Relaxed structures: Ba0.5Sr0.5TiO3/AgTa0.5Nb0.5O3 on KTaO3(001)

Each layer is strained to the substrate's lattice, and an alloy is one ordered cell. In a superlattice, the layers' middles were held while the interfaces relaxed.

Bulk AgTa0.5Nb0.5O3, strained in its (001) plane, started from a⁻a⁻c⁺ tilts (AgTa0.5Nb0.5O3), relaxed in r2SCAN:
{"group": "C2/m", "cell": {"a": 9.609, "b": 5.643, "c": 5.643, "beta": 125.95}, "sites": [["Ag", "4i", 0.2499, 0, 0.2534], ["Nb", "2b", 0, 0.5, 0], ["O", "4i", 0.2499, 0.5, 0.1831], ["O", "8j", 0.0332, 0.2497, 0.2836], ["Ta", "2c", 0, 0, 0.5]]}

Bulk AgTa0.5Nb0.5O3, strained in its (001) plane, started from a⁻a⁻c⁻ tilts (AgTa0.5Nb0.5O3), relaxed in r2SCAN:
{"group": "P-1", "cell": {"a": 5.556, "b": 5.558, "c": 5.589, "alpha": 91.44, "beta": 119.17, "gamma": 118.97}, "sites": [["Ag", "2i", 0.497, 0.2471, 0.7502], ["Nb", "1g", 0, 0.5, 0.5], ["O", "2i", 0.0205, 0.2273, 0.7281], ["O", "2i", 0.0656, 0.3157, 0.2501], ["O", "2i", 0.4994, 0.2068, 0.2274], ["Ta", "1a", 0, 0, 0]]}

A superlattice of the two layers (11 Ag, 7 Ba, 5 Nb, 72 O, 6 Sr, 6 Ta and 13 Ti atoms), relaxed in r2SCAN:
120
Lattice="5.643 0 0 0 5.643 0 0.0063 0 46.8886" pbc="T T T"
Ta 5.56 0 0.079
O 4.231 1.408 0.091
Ti 2.643 2.822 0.057
O 4.23 4.236 0.092
Ag 2.88 0 1.934
O 2.501 2.821 1.949
Ag 5.632 2.822 1.89
O 0.356 0 1.975
O 4.254 1.404 3.634
O 4.255 4.238 3.634
Ta 3.001 2.821 3.848
Nb 0.181 0 3.953
O 1.432 1.417 4.158
O 1.433 4.227 4.158
O 5.259 0 5.841
Ag 0.047 2.821 5.839
O 3.199 2.821 5.839
Ag 2.846 0 5.866
O 1.411 1.409 7.52
O 1.411 4.234 7.52
Ta 0.002 0 7.779
Nb 2.824 2.821 7.779
O 4.237 1.409 8.037
O 4.237 4.234 8.037
O 0.38 0 9.724
Ag 2.844 0 9.722
O 2.447 2.822 9.723
Ag 5.626 2.821 9.724
O 4.233 1.412 11.409
O 4.233 4.23 11.41
Nb 0.003 0 11.668
Ta 2.825 2.821 11.668
O 1.416 1.413 11.926
O 1.417 4.231 11.926
Ag 2.806 0 13.614
O 5.27 0 13.612
Ag 0.024 2.822 13.612
O 3.202 2.821 13.613
O 1.417 1.418 15.291
O 1.417 4.226 15.291
Ta 0.163 0 15.516
Nb 2.996 2.822 15.578
O 4.244 1.403 15.809
O 4.244 4.239 15.809
O 0.32 0 17.477
Ag 2.879 0 17.456
Ag 0.043 2.822 17.519
O 2.474 2.822 17.483
O 4.169 1.377 19.279
O 4.169 4.266 19.279
Nb 0.082 0 19.446
Ta 2.875 2.822 19.426
O 1.38 1.425 19.598
O 1.38 4.219 19.598
O 5.557 0 21.391
O 2.988 2.822 21.39
Ba 2.827 0 21.482
Ag 5.603 2.822 21.629
Ti 5.527 0 23.41
O 1.462 1.436 23.376
Ti 2.698 2.822 23.393
O 1.461 4.207 23.376
O 4.293 1.391 23.451
O 4.293 4.253 23.45
O 0.064 0 25.344
O 2.852 2.822 25.335
Sr 5.555 2.822 25.319
Ba 2.784 0 25.354
Ti 5.541 0 27.295
O 4.307 1.415 27.286
O 1.435 1.451 27.31
Ti 2.7 2.822 27.295
O 1.435 4.192 27.31
O 4.307 4.229 27.286
O 2.868 2.821 29.248
O 0.015 0 29.252
Ba 2.807 0 29.257
Sr 5.601 2.821 29.258
Ti 0.006 0 31.198
O 1.395 1.433 31.197
O 4.261 1.433 31.2
Ti 2.828 2.821 31.198
O 1.394 4.21 31.196
O 4.261 4.21 31.199
O 0.008 0 33.159
Ba 2.828 0 33.159
Sr 0.007 2.822 33.159
O 2.825 2.822 33.159
Ti 0.006 0 35.121
O 1.395 1.433 35.122
O 4.261 1.433 35.119
Ti 2.828 2.821 35.121
O 1.394 4.21 35.122
O 4.261 4.21 35.119
Ba 2.828 0 37.082
O 5.647 0 37.082
Sr 0.006 2.821 37.082
O 2.83 2.821 37.082
Ti 0.093 0 39.033
O 1.342 1.418 39.036
O 1.342 4.224 39.036
O 4.215 1.443 39.056
Ti 2.92 2.822 39.059
O 4.214 4.2 39.056
O 0.024 0 41.011
Ba 2.817 0 41.005
O 2.793 2.821 41.003
Sr 5.645 2.821 41.001
Ti 5.538 0 42.941
O 4.301 1.416 42.933
O 4.301 4.228 42.933
O 1.426 1.447 43.003
Ti 2.713 2.822 43.002
O 1.426 4.196 43.003
Ba 2.786 0 44.919
O 5.578 0 44.946
O 2.949 2.821 44.921
Sr 5.549 2.822 44.913
O 1.388 1.446 46.717
O 1.387 4.197 46.717
